Relaxed surfaces of Th3P4 (I-43d)

Miller indices refer to the conventional cell with roughly a = 8.6 Å. A slab's termination, or an adsorbate's site, needn't be the most stable one. Unless it was free, the lattice is the bulk crystal's, which may come from another functional.

A (100) slab (24 P and 18 Th atoms), relaxed in r2SCAN with the first 17 atoms held:
42
Lattice="8.6738 0 0 0 8.6738 0 0 0 28.2233" pbc="T T F"
P 0.677 0.677 11.74
P 7.997 3.66 11.74
Th 0 6.505 12.147
P 2.845 5.828 12.554
P 5.828 7.182 12.554
Th 3.253 0 13.231
Th 5.421 4.337 13.231
P 5.828 1.492 13.908
P 2.845 2.845 13.908
Th 0 2.168 14.315
P 7.997 5.014 14.723
P 0.677 7.997 14.723
Th 2.168 5.421 15.4
Th 6.505 7.59 15.4
P 5.014 5.014 16.076
P 3.66 7.997 16.076
Th 4.337 2.168 16.484
Th 4.337 2.168 8.103
P 7.065 1.633 8.243
P 1.609 2.704 8.243
Th 0.802 0.027 8.997
Th 7.871 4.309 8.997
P 1.582 5.916 9.52
P 7.092 7.095 9.52
Th 4.337 6.505 10.141
P 3.63 0.603 10.266
P 5.044 3.734 10.266
Th 6.474 1.067 11.049
Th 2.2 3.269 11.049
P 7.188 1.556 16.895
P 1.486 2.781 16.895
Th 7.654 4.419 17.706
Th 1.02 8.592 17.706
P 1.602 5.772 18.321
P 7.072 7.238 18.321
Th 4.337 6.505 18.446
P 3.619 0.572 19.086
P 5.055 3.765 19.086
Th 6.391 1.225 19.562
Th 2.283 3.112 19.562
P 0.428 1.157 20.398
P 8.246 3.18 20.398

A (100) slab (24 P and 18 Th atoms), relaxed in r2SCAN:
42
Lattice="8.6738 0 0 0 8.6738 0 0 0 28.6306" pbc="T T F"
Th 1.814 3.32 8.077
P 1.154 0.671 8.319
P 7.947 3.951 8.5
Th 8.643 6.746 9.086
P 2.744 5.803 9.177
P 5.888 7.133 9.397
Th 5.408 4.37 10.013
Th 3.414 8.633 9.965
P 2.849 2.821 10.624
P 5.809 1.536 10.69
Th 8.607 2.147 11.017
P 8.008 5.027 11.5
P 0.713 8.054 11.49
Th 2.139 5.412 12.131
Th 6.504 7.606 12.182
P 5.006 4.999 12.799
P 3.628 7.994 12.804
Th 4.323 2.177 13.231
P 7.187 1.502 13.632
P 1.483 2.841 13.609
Th 1.076 0 14.315
Th 7.589 4.337 14.315
P 1.483 5.832 15.021
P 7.187 7.172 14.999
Th 4.323 6.497 15.4
P 3.628 0.68 15.827
P 5.006 3.674 15.832
Th 6.504 1.068 16.448
Th 2.139 3.261 16.5
P 0.713 0.62 17.14
P 8.008 3.647 17.131
Th 8.607 6.527 17.613
P 5.809 7.137 17.941
P 2.849 5.853 18.006
Th 5.408 4.303 18.618
Th 3.414 0.041 18.666
P 5.888 1.541 19.233
Th 8.643 1.927 19.545
P 2.744 2.871 19.453
P 7.947 4.723 20.131
P 1.154 8.003 20.312
Th 1.814 5.354 20.554

A (310) slab (32 P and 24 Th atoms), relaxed in r2SCAN with the first 25 atoms held:
56
Lattice="8.6738 0 0 -4.3369 13.7144 0 0 0 26.3339" pbc="T T F"
Th -2.168 7.2 11.581
Th 0 10.629 11.581
P 0.677 1.887 11.667
P 3.66 6.429 11.754
P 1.492 13.286 11.754
Th 1.084 4.8 11.924
P 3.66 3.171 12.095
P -2.845 10.028 12.095
P 0.677 7.713 12.182
Th 6.505 2.4 12.267
Th 4.337 12.686 12.267
P -1.492 12.858 13.038
Th 3.253 8.914 13.296
P -1.492 4.971 13.553
Th 2.168 1.714 14.324
Th 4.337 5.143 14.324
P 0.677 10.115 14.41
P 7.997 0.943 14.497
P 5.828 7.801 14.497
Th 1.084 13.029 14.667
P 1.492 4.542 14.838
P 3.66 11.4 14.838
P 5.014 2.228 14.925
Th 0 7.2 15.01
Th -2.168 10.629 15.01
P 2.709 2.351 8.227
Th -1.107 6.352 8.171
P 4.958 7.358 8.706
P 1.364 5.203 8.92
Th 0.075 2.481 9.005
P -0.576 11.853 9.022
Th 2.081 12.757 9.091
P 5.869 1.789 9.29
Th -3.03 10.298 9.291
P -3.811 13.143 9.32
P -0.559 8.68 9.365
Th 4.204 4.351 9.498
Th 2.219 7.787 9.697
P 7.083 4.634 10.26
Th 3.19 0.645 10.388
P 2.892 10.413 10.642
P 2.851 7.462 16.011
Th 7.479 3.361 16.199
P -1.435 13.189 16.209
Th 2.065 10.095 16.928
Th -4.173 13.299 17.006
P -0.655 9.141 17.1
P 1.404 2.34 17.346
P 4.838 4.592 17.274
Th 5.64 7.629 17.327
Th 2.034 5.087 17.505
P -0.629 5.864 17.515
Th 4.203 1.613 17.56
P 4.822 10.374 17.649
P 1.615 13.007 17.662
P 6.899 1.168 18.367

A (211) slab (24 P and 18 Th atoms), relaxed in r2SCAN with the first 18 atoms held:
42
Lattice="7.5117 0 0 0 12.2666 0 0 0 26.2431" pbc="T T F"
P 3.365 0 11.239
P 7.121 6.133 11.239
P 4.617 8.243 11.351
P 0.861 10.157 11.351
P 2.424 3.067 11.904
P 6.18 3.067 11.904
Th 0.626 0.767 12.346
Th 4.382 5.367 12.346
P 2.113 7.091 13.122
P 5.869 11.309 13.122
Th 6.886 8.433 13.232
Th 3.13 9.967 13.232
Th 4.382 1.533 13.674
Th 0.626 4.6 13.674
P 2.113 0 14.78
P 5.869 6.133 14.78
P 7.121 2.109 14.892
P 3.365 4.024 14.892
P 6.09 4.281 8.045
P 7.437 9.04 8.469
P 3.704 9.323 8.456
Th 5.533 6.936 8.868
Th 1.733 11.195 8.931
P 7.135 0.883 9.469
P 3.183 5.206 9.522
Th 4.57 2.582 9.713
Th 0.627 3.817 9.777
Th 1.94 7.69 10.181
Th 5.658 10.676 10.175
P 1.109 9.195 15.73
P 4.876 9.307 15.742
Th 6.808 11.672 15.919
Th 3.035 6.799 15.989
Th 1.879 2.358 16.699
Th 5.622 3.797 16.697
P 0.732 5.032 16.794
P 4.53 1.085 16.874
Th 6.635 7.41 17.184
Th 2.901 10.974 17.175
P 1.646 8.505 17.818
P 0.806 0.262 18.126
P 4.599 5.867 18.194

A (611) slab (64 P and 48 Th atoms), relaxed in r2SCAN with the first 44 atoms held:
112
Lattice="12.2666 0 0 0 18.904 0 0 0 26.2177" pbc="T T F"
P 3.067 9.36 11.063
P 9.2 18.812 11.063
Th 3.833 3.234 11.152
Th 8.433 12.686 11.152
P 8.243 7.12 11.372
P 4.024 16.572 11.372
Th 7.667 2.239 12.031
Th 4.6 11.691 12.031
P 5.176 0.653 12.076
P 7.091 10.105 12.076
P 6.133 4.756 12.206
Th 5.367 7.711 12.207
P 6.133 14.208 12.206
Th 6.9 17.163 12.207
P 3.067 5.878 12.47
P 9.2 15.33 12.47
Th 9.967 9.203 12.559
Th 2.3 18.655 12.559
P 10.157 3.638 12.779
P 2.109 13.09 12.779
Th 1.533 8.208 13.438
Th 10.733 17.66 13.438
P 11.309 6.622 13.483
P 0.957 16.074 13.483
P 0 1.274 13.613
Th 0.767 4.229 13.614
P 0 10.726 13.613
Th 11.5 13.681 13.614
P 3.067 2.395 13.878
P 9.2 11.847 13.878
Th 8.433 5.721 13.966
Th 3.833 15.173 13.966
P 8.243 0.155 14.187
P 4.024 9.607 14.187
Th 4.6 4.726 14.845
Th 7.667 14.178 14.845
P 7.091 3.14 14.89
P 5.176 12.592 14.89
Th 5.367 0.746 15.021
P 6.133 7.244 15.02
Th 6.9 10.198 15.021
P 6.133 16.696 15.02
P 9.2 8.365 15.285
P 3.067 17.817 15.285
P 11.389 1.298 7.854
P 0.297 6.007 7.94
P 0.878 10.75 7.854
P 11.969 15.459 7.94
Th 1.327 3.43 8.112
Th 10.94 12.882 8.112
Th 11.389 8.523 8.184
Th 0.878 17.975 8.184
P 9.008 6.976 8.274
P 3.259 16.428 8.274
Th 8.531 0.944 8.541
Th 3.736 10.396 8.541
P 3.851 4.546 8.585
P 8.416 13.998 8.585
P 5.126 7.756 9.114
P 7.14 17.208 9.114
P 6.161 2.244 9.333
P 6.106 11.696 9.333
Th 6.823 5.202 9.351
Th 7.574 9.154 9.408
Th 5.444 14.654 9.351
Th 4.693 18.606 9.408
P 9.193 3.409 9.677
P 3.073 12.861 9.677
P 2.21 1.156 9.786
Th 2.401 6.722 9.784
P 10.057 10.608 9.786
Th 9.865 16.174 9.784
Th 10.672 5.691 10.549
Th 1.595 15.143 10.549
P 0.902 4.149 10.748
P 11.364 13.601 10.748
Th 11.485 1.717 10.82
P 12.265 8.217 10.814
Th 0.781 11.169 10.82
P 0.002 17.669 10.814
Th 9.961 2.277 15.539
Th 2.305 11.729 15.539
P 2.1 6.075 15.616
P 10.167 15.527 15.616
Th 1.488 1.093 16.261
P 1.043 9.101 16.282
Th 10.779 10.545 16.261
P 11.224 18.553 16.282
Th 11.432 6.7 16.455
Th 0.835 16.152 16.455
P 0.084 3.669 16.641
P 12.182 13.121 16.641
Th 3.784 8.207 16.695
Th 8.482 17.659 16.695
P 9.027 4.987 16.844
P 3.24 14.439 16.844
P 3.98 2.58 16.95
P 8.286 12.032 16.95
Th 7.664 7.423 17.522
Th 4.602 16.875 17.522
Th 6.697 3.341 17.657
Th 5.57 12.793 17.657
P 6.384 0.44 17.858
Th 2.499 4.571 17.895
P 5.883 9.892 17.858
Th 9.768 14.023 17.895
P 5.068 5.808 17.968
P 7.199 15.26 17.968
P 8.468 1.19 18.125
P 3.799 10.642 18.125
P 10.18 8.463 18.227
P 2.086 17.915 18.227

A (321) slab (40 P and 30 Th atoms), relaxed in r2SCAN with the first 31 atoms held:
70
Lattice="7.5117 0 0 -2.5039 18.7375 0 0 0 28.6581" pbc="T T F"
Th 0.626 13.886 11.939
P 4.617 5.856 12.085
P 3.365 15.225 12.085
P 0.861 7.736 12.446
Th 4.382 2.844 12.518
P 3.365 9.829 12.735
Th 1.878 17.566 13.098
P 2.113 4.39 13.605
Th 0.626 1.84 13.677
P -0.391 15.852 13.894
Th -0.626 5.688 13.967
Th 0.626 10.373 13.967
P -1.331 12.715 13.967
P 2.424 12.715 13.967
Th 3.13 7.194 14.257
P 5.869 8.533 14.403
P 4.617 17.902 14.403
P 3.365 1.044 14.764
Th 4.382 14.89 14.837
P 5.869 3.137 15.053
Th 4.382 10.874 15.416
P 2.113 16.436 15.924
Th 0.626 13.886 15.996
P 2.113 9.16 16.212
Th 3.13 3.681 16.285
P 1.172 6.023 16.285
P 4.928 6.023 16.285
Th -0.626 17.734 16.285
Th 5.634 0.502 16.575
P 0.861 1.841 16.721
P -0.391 11.21 16.721
P 6.029 2.615 8.122
P 4.459 17.8 8.99
Th 3.304 15.186 9.296
Th 4.519 0.494 9.429
Th 5.516 5.101 9.36
P -0.094 7.223 9.376
P 3.641 7.566 9.446
Th 0.554 1.839 9.714
P 3.163 3.247 9.753
P 2.359 12.484 9.798
Th 1.773 9.527 10.22
P -1.672 14.423 10.209
P 1.017 16.567 10.365
Th 1.917 5.645 10.775
Th 5.676 8.448 11.35
P -0.492 10.974 11.298
P -0.411 3.868 11.517
Th -1.797 17.049 11.514
P 2.467 0.671 11.666
P 6.192 0.686 11.724
Th 4.422 12.425 11.704
Th -0.712 8.348 17.143
P 3.397 13.063 17.084
P -1.658 15.14 17.285
Th 6.88 4.14 17.606
Th 2.8 7.137 18.286
P 4.693 2.517 18.419
P 4.5 9.715 18.446
Th 1.9 10.984 18.52
Th 3.133 15.649 18.578
Th 5.631 12.498 18.815
P 1.159 17.893 18.767
P 5.012 18.057 18.765
P 1.818 4.336 19.092
Th 2.13 1.539 19.214
P 0.781 13.717 19.156
P 0.825 8.608 19.504
Th -0.79 16.037 19.801
P 4.652 14.387 20.602

A (411) slab (48 P and 36 Th atoms), relaxed in r2SCAN with the first 34 atoms held:
84
Lattice="12.2666 0 0 -6.1333 13.0106 0 0 0 28.4598" pbc="T T F"
P 3.067 1.04 11.834
P -0.957 5.285 11.899
P 2.109 11.791 11.899
Th 1.533 6.867 12.026
Th 8.433 4.337 12.281
P 0 9.351 12.472
Th -0.767 12.288 12.793
P 7.091 1.671 12.921
P 4.024 8.177 12.921
P -3.067 10.437 12.856
Th 4.6 3.253 13.048
Th 9.967 0.723 13.304
P 6.133 5.737 13.494
Th 6.9 8.674 13.815
P 2.109 4.563 13.943
P -3.067 6.823 13.878
P 5.176 11.068 13.943
Th -4.6 12.649 14.07
Th 2.3 10.119 14.326
P 0 2.123 14.517
Th -0.767 5.06 14.837
P 9.2 3.209 14.901
P 4.024 0.948 14.965
P 0.957 7.454 14.965
Th -1.533 9.035 15.093
Th 3.833 6.505 15.348
P 0 11.519 15.539
Th 6.9 1.446 15.859
P 3.067 12.605 15.923
P 5.176 3.84 15.988
P -4.024 10.345 15.988
Th 7.667 5.421 16.115
Th 2.3 2.891 16.37
P 6.133 7.905 16.561
P 1.94 0.151 8.057
Th 2.112 5.871 8.529
P 0.869 3.335 8.713
Th 11.641 0.762 8.847
P 3.252 12.041 8.808
P -1.862 9.628 8.971
Th -1.559 4.796 9.233
Th 3.632 2.064 9.323
P -0.07 7.196 9.373
P 3.221 8.162 9.671
Th 0.774 10.086 9.715
P -0.854 12.622 9.83
P 8.273 5.915 9.876
Th 7.65 0.977 10.144
Th -3.622 11.476 10.158
P 6.061 3.479 10.363
P 10.115 2.413 10.744
Th 5.511 6.477 10.741
P 3.102 4.647 10.792
P 6.981 8.984 10.842
Th 4.536 10.452 11.001
Th -2.381 7.998 11.155
P 6.169 12.921 11.411
Th 0.766 2.902 11.789
Th 5.36 10.874 16.864
P 0.946 0.263 16.997
P -2.113 6.642 16.999
Th 10.651 1.811 17.175
P 3.016 9.036 17.224
P 0.024 4.287 17.501
Th -2.359 12.328 17.544
Th 0.62 7.279 17.917
P 8.194 3.112 17.961
Th 1.538 11.44 18.049
P -0.922 9.74 18.076
P 3.217 5.538 18.261
Th -3.652 8.664 18.34
P 6.079 0.697 18.526
Th 5.471 3.501 18.778
P 4.045 12.471 18.947
Th 4.929 7.719 19.018
P 2.951 1.896 19.146
P 7.161 6.046 19.291
Th 9.921 4.896 19.363
P 6.448 10.095 19.661
Th 0.507 0.07 19.78
Th 1.359 4.105 20.003
P -3.787 10.909 20.028
P -0.907 2.524 20.134
P -0.203 6.353 20.444
